Relaxed surfaces of CsAuTeSe2 (C2/m)

Miller indices refer to the conventional cell with roughly a = 14.7 Å, b = 8.0 Å, c = 8.4 Å, beta = 137.0°. A slab's termination, or an adsorbate's site, needn't be the most stable one. Unless it was free, the lattice is the bulk crystal's, which may come from another functional.

A (110) slab (6 Au, 6 Cs, 12 Se and 6 Te atoms), relaxed in r2SCAN+rVV10:
30
Lattice="7.0566 0 0 -3.5425 7.5685 0 0 0 32.5595" pbc="T T F"
Se -0.104 0.771 8.255
Cs 0.956 5.634 8.312
Au 5.625 2.764 8.523
Te 2.218 1.751 8.76
Se 4.492 4.865 8.875
Se 2.455 1.929 11.302
Te 4.694 4.908 11.419
Au 1.342 4.031 11.732
Cs 5.949 1.065 11.776
Se -0.045 6.009 11.804
Se 4.163 2.623 14.543
Au 2.778 4.606 14.59
Cs -1.821 7.548 14.571
Te -0.594 3.723 14.992
Se 1.66 6.709 15.017
Se -0.342 3.817 17.543
Te 1.912 6.803 17.567
Se 0.697 0.334 18.017
Cs 3.139 2.977 17.988
Au -1.46 5.92 17.969
Cs 5.969 1.892 20.783
Se 1.363 4.517 20.755
Au -0.024 6.495 20.827
Te 3.681 5.617 21.14
Se 2.405 1.028 21.258
Se 3.883 5.661 23.685
Te 2.643 1.206 23.799
Au 6.292 0.194 24.036
Cs 0.362 4.892 24.248
Se 4.965 2.187 24.305

A (110) slab (8 Au, 8 Cs, 16 Se and 8 Te atoms), relaxed in r2SCAN+rVV10:
40
Lattice="7.0566 0 0 -3.5425 7.5685 0 0 0 38.7896" pbc="T T F"
Se -0.057 0.8 8.247
Cs 0.993 5.677 8.323
Au 5.667 2.791 8.509
Te 2.257 1.79 8.767
Se 4.531 4.893 8.849
Se 2.484 1.972 11.31
Te 4.707 4.941 11.398
Au 1.357 4.067 11.739
Cs 5.984 1.094 11.759
Se -0.038 6.04 11.816
Se 4.275 2.704 14.53
Cs 1.809 0.064 14.6
Au 2.883 4.682 14.573
Te -0.489 3.805 15.007
Se 1.756 6.783 14.99
Te 1.976 6.858 17.547
Se -0.26 3.869 17.562
Cs 3.228 3.043 17.976
Au -1.39 5.964 18
Se 0.757 0.37 18.058
Se 1.545 4.692 20.731
Cs -0.927 2.02 20.813
Au 0.149 6.667 20.789
Se 2.562 1.193 21.227
Te 3.839 5.773 21.243
Te 2.791 1.258 23.783
Se 4.06 5.848 23.799
Au 6.475 0.38 24.217
Cs 0.493 4.999 24.19
Se 5.083 2.358 24.259
Cs 3.374 3.968 27.031
Se -1.203 6.59 26.974
Au 0.944 0.995 27.05
Te 4.651 0.121 27.392
Se -0.182 3.09 27.48
Se 4.827 0.169 29.941
Te 0.044 3.272 30.022
Au 3.691 2.271 30.281
Se 2.359 4.262 30.543
Cs -2.234 6.954 30.467

A (20-1) slab (4 Au, 4 Cs, 8 Se and 4 Te atoms), relaxed in r2SCAN+rVV10:
20
Lattice="7.0566 0 0 -2.559 6.5762 0 0 0 28.9953" pbc="T T F"
Cs -0.139 4.921 8.329
Se 1.18 1.675 9.005
Se 3.364 4.869 9.005
Te 6.006 0.718 9.893
Au 2.588 1.032 10.873
Au 4.474 3.79 10.873
Te 1.079 4.088 11.97
Se -1.19 3.128 12.738
Se 1.151 6.551 12.738
Cs -2.384 6.457 13.616
Cs 3.339 2.542 15.379
Se -0.196 2.448 16.257
Se 2.145 5.871 16.257
Te -0.124 4.911 17.025
Au 0.926 1.39 18.123
Au 3.538 5.209 18.123
Te 4.564 1.704 19.102
Se 2.334 0.748 19.99
Se 4.647 4.13 19.99
Cs 1.094 4.078 20.666

A (31-2) slab (10 Au, 10 Cs, 20 Se and 10 Te atoms), relaxed in r2SCAN+rVV10:
50
Lattice="7.0566 0 0 1.5756 12.905 0 0 0 36.9257" pbc="T T F"
Se 5.364 3.546 8.327
Cs 3.467 0.517 9.193
Te 7.347 2.686 9.674
Se 6.944 0.183 10.123
Au 3.934 4.061 10.194
Se 4.088 11.248 11.849
Au 5.836 0.599 12.242
Se 2.67 4.502 12.203
Cs 2.458 8.151 12.81
Te 2.347 2.025 12.896
Cs 6.149 4.542 13.046
Te 6.234 10.656 13.111
Se 5.997 8.099 13.629
Au 2.687 11.815 13.747
Se 4.527 1.427 14.101
Se 1.504 5.871 15.483
Au 4.902 8.33 15.775
Se 1.549 12.029 15.874
Te 1.374 9.523 16.497
Cs 7.114 2.68 16.625
Te 3.697 5.335 16.711
Cs 5.051 12.138 16.722
Se 3.576 2.835 17.412
Au 7.155 6.371 17.39
Se 3.569 8.949 17.695
Se 6.018 0.458 19.23
Au 2.433 3.035 19.536
Se 6.012 6.572 19.513
Te 5.89 4.072 20.215
Cs 6.112 10.174 20.204
Cs 2.473 6.727 20.3
Te 2.732 12.789 20.429
Se 2.557 10.283 21.052
Au 4.685 1.077 21.151
Se 1.026 3.536 21.443
Se 5.06 7.98 22.825
Au 1.419 10.497 23.179
Se 3.59 1.308 23.296
Te 4.929 11.656 23.815
Cs 3.438 4.865 23.879
Te 7.24 7.382 24.03
Cs 7.129 1.256 24.116
Se 6.917 4.905 24.722
Au 3.752 8.808 24.683
Se 7.075 11.064 25.077
Au 5.654 5.346 26.731
Se 2.643 9.224 26.803
Te 2.24 6.721 27.252
Cs 6.12 8.89 27.733
Se 4.224 5.861 28.599

A (31-1) slab (6 Au, 6 Cs, 12 Se and 6 Te atoms), relaxed in r2SCAN+rVV10:
30
Lattice="7.0566 0 0 0.955 11.5063 0 0 0 29.7619" pbc="T T F"
Cs 3.631 3.499 8.29
Se 7.119 3.408 8.899
Au 1.1 1.393 9.75
Te 4.698 0.585 10.628
Se 2.579 5.965 10.689
Se 3.303 11.054 10.659
Te 7.358 4.799 11.048
Au 3.913 4.25 11.776
Cs 7.729 8.725 12.079
Se 4.928 2.214 12.591
Se 4.204 8.295 13.058
Cs 1.33 1.667 13.461
Au 5.278 6.279 13.863
Te 1.915 5.675 14.631
Se 6.633 4.56 14.901
Se 6.859 10.87 14.861
Te 4.521 9.755 15.131
Au 1.158 9.151 15.899
Cs 4.151 2.257 16.301
Se 2.232 7.135 16.704
Se 0.553 1.709 17.171
Cs 5.764 6.705 17.683
Au 2.523 11.18 17.986
Te 6.135 10.631 18.713
Te 0.783 3.338 19.133
Se 3.133 4.376 19.103
Se 3.857 9.464 19.073
Au 4.381 2.53 20.012
Se 5.419 0.516 20.863
Cs 1.85 0.425 21.472

A (31-1) slab (10 Au, 10 Cs, 20 Se and 10 Te atoms), relaxed in r2SCAN+rVV10:
50
Lattice="7.0566 0 0 0.955 11.5063 0 0 0 37.958" pbc="T T F"
Cs 3.563 3.541 8.307
Se 7.055 3.297 8.812
Au 1.058 1.307 9.69
Te 4.653 0.571 10.599
Se 3.28 10.993 10.62
Se 2.382 5.883 10.778
Te 7.185 4.642 11.01
Au 3.768 4.182 11.821
Cs 7.709 8.754 12.098
Se 4.855 2.165 12.592
Se 4.19 8.266 12.971
Cs 1.296 1.575 13.45
Au 5.322 6.273 13.759
Te 1.973 5.788 14.612
Se 6.737 4.581 14.765
Se 6.727 10.888 14.896
Te 4.422 9.704 15.079
Au 1.057 9.202 15.933
Cs 4.29 2.367 16.341
Se 2.181 7.214 16.737
Se 0.725 1.875 17.098
Cs 5.692 6.703 17.509
Au 2.814 11.392 17.882
Te 6.503 10.888 18.741
Se 4.211 9.699 18.9
Se 3.208 4.511 19.058
Te 0.916 3.322 19.217
Au 4.606 2.818 20.076
Cs 1.728 7.506 20.449
Se 5.74 0.829 20.86
Se 5.239 6.996 21.221
Cs 2.174 0.336 21.617
Au 6.363 5.008 22.025
Te 2.997 4.506 22.879
Se 0.692 3.322 23.062
Se 7.739 9.629 23.193
Te 5.447 8.422 23.346
Au 2.098 7.937 24.199
Cs 5.168 1.129 24.508
Se 3.23 5.944 24.987
Se 1.609 0.539 25.366
Cs 6.768 5.456 25.86
Au 3.652 10.028 26.138
Te 7.291 9.568 26.948
Se 5.037 8.327 27.18
Se 4.139 3.217 27.339
Te 1.811 2.132 27.359
Au 5.407 1.397 28.268
Se 7.422 10.913 29.146
Cs 3.857 10.669 29.651

A (021) slab (8 Au, 8 Cs, 16 Se and 8 Te atoms), relaxed in r2SCAN+rVV10:
40
Lattice="7.0566 0 0 2.5306 14.4445 0 0 0 31.7454" pbc="T T F"
Se 5.814 4.843 8.237
Te 1.035 5.529 9.151
Au 4.501 6.547 9.328
Cs 6.888 9.189 10.357
Se 3.373 8.309 10.537
Cs 4.698 3.688 11.489
Se 1.228 4.535 11.517
Se 2.259 11.684 11.469
Te 4.576 12.353 12.345
Au 7.999 13.401 12.52
Au 7.197 6.249 12.834
Te 3.519 7.283 12.867
Se 4.332 0.719 13.713
Cs 0.818 1.539 13.659
Se 5.85 8.044 13.726
Se 4.799 11.466 14.735
Se 3.182 4.008 14.798
Cs 8.295 10.478 14.793
Te 5.484 4.783 15.684
Au 1.77 5.747 15.72
Au 3.654 13.162 16.026
Te 6.996 14.126 16.061
Se 6.768 0.457 16.948
Se 7.682 7.443 17.011
Cs 4.186 8.431 16.953
Se 5.619 3.745 18.032
Se 6.631 10.865 18.019
Cs 2.076 2.925 18.087
Te 8.962 11.626 18.879
Au 5.283 12.66 18.911
Au 4.482 5.508 19.225
Te 7.905 6.556 19.4
Se 4.196 14.374 20.228
Cs 5.252 0.777 20.257
Se 3.165 7.225 20.276
Se 2.051 10.6 21.208
Cs 5.593 9.72 21.388
Au 7.979 12.362 22.417
Te 4.389 13.38 22.594
Se 6.667 14.066 23.509

A (11-1) slab (6 Au, 6 Cs, 12 Se and 6 Te atoms), relaxed in r2SCAN+rVV10:
30
Lattice="7.0566 0 0 -0.9835 8.2864 0 0 0 34.0771" pbc="T T F"
Se 1.385 6.397 8.143
Te 3.589 6.503 9.407
Au 0.066 7.555 9.793
Cs 0.017 3.942 10.468
Se 3.585 4.557 11.099
Se 6.959 0.407 11.585
Cs 3.418 1.014 12.091
Au 2.47 5.593 12.979
Te 5.916 6.731 13.263
Se 5.917 3.078 13.861
Se 1.109 6.881 14.508
Te 1.091 3.239 15.142
Au 4.507 4.328 15.383
Cs 4.636 0.648 16.292
Se 1.113 1.295 16.847
Se 3.356 5.389 17.23
Cs -0.167 6.036 17.785
Au -0.038 2.356 18.695
Te 3.378 3.445 18.935
Se 2.377 8.089 19.569
Se 5.609 3.606 20.216
Te 4.626 8.239 20.814
Au 1.999 1.09 21.098
Cs 1.051 5.67 21.986
Se 4.567 6.277 22.492
Se 0.884 2.127 22.978
Cs 4.452 2.742 23.609
Au 3.42 7.415 24.284
Te 0.88 0.181 24.67
Se 3.084 0.287 25.934

A (111) slab (8 Au, 8 Cs, 16 Se and 8 Te atoms), relaxed in r2SCAN+rVV10 with the first 20 atoms held:
40
Lattice="8.3445 0 0 1.5694 11.4387 0 0 0 31.8794" pbc="T T F"
Se 1.211 2.317 12.918
Cs 6.884 8.558 12.874
Te 7.621 3.997 13.231
Au 3.205 9.452 13.19
Se 3.995 4.566 13.797
Se 4.611 10.834 14.596
Au 5.401 5.947 15.203
Te 9.329 11.403 15.162
Se 5.825 1.644 15.475
Cs 1.721 6.842 15.519
Cs 2.343 2.487 16.36
Se 6.584 7.685 16.404
Au 7.008 3.381 16.676
Te 4.65 9.365 16.717
Se 9.368 9.934 17.283
Se 8.414 4.763 18.082
Te 4.788 5.332 18.648
Au 2.429 11.315 18.689
Cs 5.525 0.771 19.005
Se 2.854 7.012 18.961
Te 6.826 0.62 8.234
Se 4.935 2.31 8.56
Cs 1.464 3.202 9.362
Au 6.144 3.963 9.838
Se 8.645 10.57 10.284
Se 7.594 5.424 11.094
Au 8.374 0.559 11.745
Te 3.853 6.014 11.676
Se 2.006 7.77 11.936
Cs 4.76 1.442 12.097
Cs 7.648 7.887 19.782
Se 2.058 1.559 19.943
Au 4.035 8.77 20.135
Te 8.556 3.314 20.203
Se 4.815 3.905 20.785
Se 5.333 10.197 21.595
Au 6.265 5.366 22.042
Cs 2.6 6.127 22.517
Se 7.474 7.019 23.319
Te 5.583 8.709 23.645

A (112) slab (12 Au, 12 Cs, 24 Se and 12 Te atoms), relaxed in r2SCAN+rVV10 with the first 32 atoms held:
60
Lattice="8.3445 0 0 -2.234 17.8533 0 0 0 33.1419" pbc="T T F"
Se 1.211 0.82 13.149
Se 2.022 6.296 13.292
Te 7.621 2.407 13.784
Au 1.597 10.57 13.865
Se 0.807 15.48 14.224
Cs 6.884 6.95 14.325
Cs 6.262 11.385 14.35
Se 3.995 2.854 14.451
Au 3.205 7.765 14.809
Te 5.525 15.928 14.891
Se 2.78 12.039 15.383
Se 3.591 17.514 15.526
Te 0.846 13.625 16.018
Au 5.401 3.935 16.099
Se 4.611 8.846 16.458
Cs 2.343 0.315 16.558
Cs 1.721 4.75 16.584
Se 5.564 14.073 16.684
Au 7.008 1.13 17.043
Te 0.984 9.293 17.124
Se 6.584 5.404 17.616
Se -0.95 10.88 17.759
Te 4.65 6.99 18.251
Au -1.374 15.153 18.332
Se 0.07 2.211 18.691
Cs 3.913 11.533 18.792
Cs 3.291 15.969 18.817
Se 1.023 7.438 18.918
Au 0.233 12.349 19.276
Te 4.788 2.658 19.358
Se -0.191 16.623 19.85
Se 2.854 4.245 19.993
Te 6.797 0.025 8.239
Se 4.935 1.653 8.88
Cs 1.45 2.352 9.815
Se 4.812 16.043 9.986
Au 6.153 3.026 10.447
Te -0.05 11.292 10.439
Se 6.49 12.986 11.073
Au 6.129 17.17 11.675
Cs 2.917 13.463 11.937
Se 7.605 4.217 11.961
Cs 4.753 0.128 12.187
Se 0.261 9.457 12.186
Te 3.882 4.674 12.646
Au -0.669 14.414 12.627
Te 0.183 0.391 20.495
Au 2.5 8.505 20.515
Cs 7.655 4.937 20.955
Se 1.569 13.462 20.956
Se 4.804 0.848 21.181
Cs -1.086 9.456 21.205
Au 4.046 5.749 21.467
Se 3.685 9.933 22.068
Au 6.256 2.039 22.695
Te 1.88 11.627 22.703
Se 5.363 6.876 23.156
Cs 2.614 2.713 23.327
Se 7.474 3.412 24.262
Te 5.612 5.04 24.903

A (001) slab (6 Au, 6 Cs, 12 Se and 6 Te atoms), relaxed in r2SCAN+rVV10:
30
Lattice="7.9671 0 0 -3.9836 7.3323 0 0 0 33.8016" pbc="T T F"
Te 3.984 5.312 8.168
Se -1.854 4.485 9.307
Se 1.854 4.485 9.307
Cs 0 1.402 10.17
Au -1.676 5.975 11.204
Au 1.676 5.975 11.204
Cs 3.984 3.198 12.012
Se 2.049 0.224 13.02
Se 5.918 0.224 13.02
Te 0 4.437 13.869
Te 3.984 6.53 14.199
Se 2.054 3.389 15.023
Se 5.913 3.389 15.023
Cs 3.984 0.458 16.1
Au -2.283 4.897 16.901
Au 2.283 4.897 16.901
Cs 0 2.003 17.701
Se -2.054 6.405 18.778
Se 2.054 6.405 18.778
Te 3.984 3.264 19.602
Te 0 5.356 19.932
Se 1.934 2.238 20.782
Se 6.033 2.238 20.782
Cs 3.984 6.596 21.79
Au -1.676 3.818 22.597
Au 1.676 3.818 22.597
Cs 3.984 1.059 23.632
Se -1.854 5.309 24.495
Se 1.854 5.309 24.495
Te 3.984 4.481 25.633

A (11-2) slab (8 Au, 8 Cs, 16 Se and 8 Te atoms), relaxed in r2SCAN+rVV10 with the first 20 atoms held:
40
Lattice="8.3445 0 0 -3.7094 12.4604 0 0 0 31.6751" pbc="T T F"
Se 5.825 7.494 13.05
Au 0.86 11.152 13.314
Te -0.723 4.331 13.805
Se 7.583 1.752 13.885
Cs 2.343 7.778 14.239
Cs -2.82 10.931 14.236
Se 3.995 4.497 14.59
Te 3.956 1.918 14.67
Au -1.336 7.557 15.161
Se 2.043 11.216 15.425
Se 2.022 1.267 16.25
Au 5.401 4.926 16.514
Te 0.108 10.565 17.005
Se 0.07 7.986 17.085
Cs 6.884 1.552 17.439
Cs 1.721 4.705 17.437
Se 4.826 10.731 17.791
Te 4.788 8.152 17.87
Au 3.205 1.331 18.361
Se 6.584 4.989 18.625
Se 6.971 4.367 8.198
Te 6.659 1.847 8.253
Se 4.85 1.236 9.953
Au -0.036 4.702 10.168
Cs 1.296 1.38 10.793
Cs 4.698 4.753 10.987
Se -0.463 10.718 11.331
Te -0.615 8.173 11.457
Au 6.07 1.358 12.036
Se 1.238 4.846 12.215
Se 2.826 7.638 19.461
Au -2.006 11.125 19.64
Te 4.679 4.31 20.218
Se 4.528 1.765 20.344
Cs -0.633 7.73 20.688
Cs 2.768 11.103 20.882
Au 4.101 7.782 21.507
Se -0.785 11.247 21.722
Te -2.594 10.637 23.422
Se 5.438 8.116 23.477

A (011) slab (10 Au, 10 Cs, 20 Se and 10 Te atoms), relaxed in r2SCAN+rVV10 with the first 24 atoms held:
50
Lattice="11.5458 0 0 3.7797 12.4393 0 0 0 31.1528" pbc="T T F"
Se 12.832 5.411 12.824
Te 11.431 3.265 13.124
Te 8.775 7.885 13.395
Se 15.14 12.022 13.609
Se 7.374 5.738 13.696
Cs 7.012 2.069 13.845
Au 3.168 4.849 14.239
Au 10.406 10.803 14.597
Cs 2.782 1.145 14.991
Se 6.2 9.914 15.14
Se 9.981 3.631 15.227
Te 4.799 7.768 15.441
Te 13.689 12.388 15.712
Se 4.728 4.086 15.926
Se 12.288 10.242 16.012
Cs 11.926 6.572 16.162
Au 8.082 9.353 16.556
Au 11.54 2.868 16.914
Cs 7.696 5.648 17.308
Se 7.335 1.979 17.457
Se 3.349 8.134 17.544
Te 9.713 12.272 17.757
Te 3.278 4.452 18.029
Se 1.876 2.306 18.329
Se 6.725 8.793 8.205
Te 5.308 6.707 8.526
Au 8.521 8.241 9.71
Cs 8.268 4.603 10.271
Se 7.937 0.943 10.492
Se 3.863 6.927 10.625
Te 10.294 11.262 10.75
Se 10.177 7.469 11.288
Cs 5.881 9.946 11.518
Au 9.722 0.363 12.012
Au 5.458 6.304 12.33
Cs 13.136 9.069 12.575
Se 8.874 11.55 12.865
Se 9.614 8.606 18.288
Cs 5.352 11.087 18.577
Au 9.251 1.413 18.823
Au 4.987 7.354 19.141
Cs 12.608 10.21 19.635
Se 4.532 0.248 19.865
Te 8.195 8.895 20.403
Se 10.846 0.79 20.527
Se 6.771 6.774 20.661
Cs 6.441 3.114 20.881
Au 9.967 11.915 21.443
Te 9.401 1.01 22.626
Se 11.764 11.363 22.948

A (22-3) slab (12 Au, 12 Cs, 24 Se and 12 Te atoms), relaxed in r2SCAN+rVV10 with the first 32 atoms held:
60
Lattice="8.3445 0 0 -2.8778 18.9663 0 0 0 32.967" pbc="T T F"
Cs 5.525 12.124 13.063
Cs 2.343 9.017 13.597
Te -0.723 5.546 13.751
Se 2.043 12.605 14.186
Au 1.691 18.871 14.218
Se 7.583 3.017 14.265
Se 3.995 5.842 14.497
Au -1.336 8.955 14.544
Se -1.688 15.221 14.576
Te 3.956 3.313 15.011
Cs -1.988 18.809 15.165
Cs 3.175 15.702 15.699
Te 0.108 12.231 15.853
Se 5.752 0.323 16.289
Au 5.401 6.589 16.321
Se 0.07 9.702 16.367
Se 4.826 12.527 16.6
Au -0.505 15.639 16.646
Se 2.022 2.939 16.678
Te 4.788 9.998 17.114
Cs 1.721 6.527 17.268
Cs 6.884 3.42 17.802
Te 0.94 18.915 17.956
Se 6.584 7.008 18.391
Au 6.232 13.274 18.423
Se 0.901 16.386 18.47
Se 0.191 0.245 18.702
Au 3.205 3.358 18.749
Se 2.854 9.623 18.781
Te 5.619 16.682 19.216
Cs 2.553 13.212 19.37
Cs -0.629 10.104 19.904
Se 6.972 4.655 8.215
Te 6.646 2.179 8.683
Au -0.032 5.306 10.102
Se -0.543 11.473 10.282
Se 4.845 1.866 10.473
Te -0.567 8.976 10.768
Cs 4.699 5.506 10.89
Cs 1.285 2.141 11.262
Se 1.239 5.79 12.099
Au 0.771 12.14 12.186
Se 0.352 18.138 12.339
Se 5.869 8.548 12.445
Au 6.071 2.329 12.503
Te 0.197 15.645 12.868
Te 4.699 6.584 20.099
Au 1.703 0.933 20.464
Se -0.972 13.681 20.522
Se 4.544 4.091 20.628
Au 4.125 10.088 20.781
Se 3.657 16.439 20.868
Cs 6.489 1.122 21.705
Cs 0.197 16.722 22.077
Te 5.464 13.253 22.199
Se 2.929 1.396 22.494
Se 5.439 10.756 22.685
Au 4.928 16.923 22.865
Te 1.128 1.083 24.284
Se -2.076 17.574 24.752

A (33-1) slab (10 Au, 10 Cs, 20 Se and 10 Te atoms), relaxed in r2SCAN+rVV10 with the first 20 atoms held:
50
Lattice="8.3445 0 0 3.2328 17.1779 0 0 0 30.2868" pbc="T T F"
Se 3.041 7.045 12.833
Te 8.453 13.874 12.943
Au 1.635 5.098 13.133
Cs 5.315 4.318 13.675
Se 8.797 3.108 13.842
Se 10.387 12.638 14.124
Cs 5.525 11.428 14.291
Au 9.204 10.649 14.832
Te 2.387 1.873 15.023
Se 7.798 8.701 15.133
Se 6.013 1.081 15.154
Te 3.08 7.909 15.264
Au 7.84 16.311 15.454
Cs 3.175 15.532 15.996
Se 6.657 14.321 16.163
Se 5.014 6.674 16.445
Cs 8.496 5.463 16.612
Au 3.831 4.684 17.154
Te 8.591 13.086 17.344
Se 2.425 2.737 17.454
Se 2.224 1.802 8.149
Au 4.115 17.028 8.597
Cs 7.581 16.042 8.885
Se 11.171 15.069 9.152
Te 4.641 13.715 10.357
Te 2.327 2.639 10.548
Se 8.44 12.96 10.544
Au 6.999 11.073 10.967
Cs 2.294 10.224 11.289
Se 5.758 9.081 11.516
Se 4.272 1.378 11.674
Cs 7.719 0.212 11.96
Au 6.339 16.557 12.391
Te 7.638 7.823 12.724
Se 4.88 14.658 12.729
Te 6.174 1.959 17.563
Se 3.82 12.302 17.558
Au 2.36 10.402 17.896
Cs 6.092 9.57 18.327
Se 9.539 8.403 18.613
Se 8.053 0.701 18.77
Cs 6.406 16.736 18.997
Au 10.045 15.887 19.32
Te 3.14 7.143 19.739
Se 8.604 13.999 19.743
Te 4.059 13.245 19.93
Se 5.873 11.891 21.135
Cs 9.463 10.917 21.402
Au 4.585 9.932 21.69
Se 3.243 7.98 22.138

A (21-1) slab (8 Au, 8 Cs, 16 Se and 8 Te atoms), relaxed in r2SCAN+rVV10 with the first 18 atoms held:
40
Lattice="11.6493 0 0 -4.2917 10.7185 0 0 0 29.8732" pbc="T T F"
Te 4.399 10.039 12.849
Cs 1.318 4.782 12.963
Se -2.735 8.063 13.52
Se 4.268 2.766 13.589
Se 3.09 7.952 13.619
Se 10.093 2.655 13.689
Cs 6.04 5.936 14.245
Te 2.959 0.68 14.36
Au 7.358 9.467 14.731
Au 1.533 9.009 15.143
Te -1.426 7.078 15.514
Cs 7.143 1.821 15.628
Se 3.09 5.102 16.184
Se 8.914 4.991 16.284
Se 5.801 10.524 16.254
Se -0.024 10.413 16.354
Cs 0.215 2.975 16.91
Te 4.492 8.437 17.024
Se 1.536 3.319 8.174
Cs 10.215 1.319 9.04
Au -0.025 4.581 9.508
Te 2.835 2.311 10.13
Se 1.509 0.24 10.877
Se 7.32 0.213 10.859
Se -1.591 5.745 10.922
Cs 0.105 8.936 11.548
Te 8.725 3.753 11.815
Au 5.81 1.612 12.13
Au -0.027 1.26 12.442
Au 1.56 6.497 17.431
Au 7.372 6.145 17.744
Te 4.457 4.004 18.058
Cs -2.864 9.54 18.325
Se 3.124 2.013 18.951
Se 0.023 7.518 18.996
Se 5.863 7.544 19.014
Te -1.302 5.446 19.743
Au 1.558 3.176 20.365
Cs 2.967 6.439 20.833
Se -0.003 4.438 21.7

A (100) slab (6 Au, 6 Cs, 12 Se and 6 Te atoms), relaxed in r2SCAN+rVV10:
30
Lattice="8.3565 0 0 0 7.9671 0 0 0 31.4339" pbc="T T F"
Cs 4.792 0 8.443
Te 0.723 0 8.78
Se 0.747 2.131 10.187
Se 0.747 5.837 10.187
Au 3.087 2.302 10.767
Au 3.087 5.665 10.767
Se 5.459 2.068 11.196
Se 5.459 5.9 11.196
Te 5.408 0 12.758
Cs 7.775 3.984 13.145
Cs 1.379 0 13.194
Te 3.689 3.984 13.805
Se 3.599 1.922 15.356
Se 3.599 6.045 15.356
Au 5.983 1.696 15.717
Au 5.983 6.271 15.717
Se 0.01 1.922 16.078
Se 0.01 6.045 16.078
Te 8.277 3.984 17.629
Cs 2.23 0 18.24
Cs 4.191 3.984 18.289
Te 6.557 0 18.676
Se 6.507 2.068 20.238
Se 6.507 5.9 20.238
Au 0.522 2.302 20.667
Au 0.522 5.665 20.667
Se 2.863 2.131 21.247
Se 2.863 5.837 21.247
Te 2.886 0 22.654
Cs 7.173 0 22.991
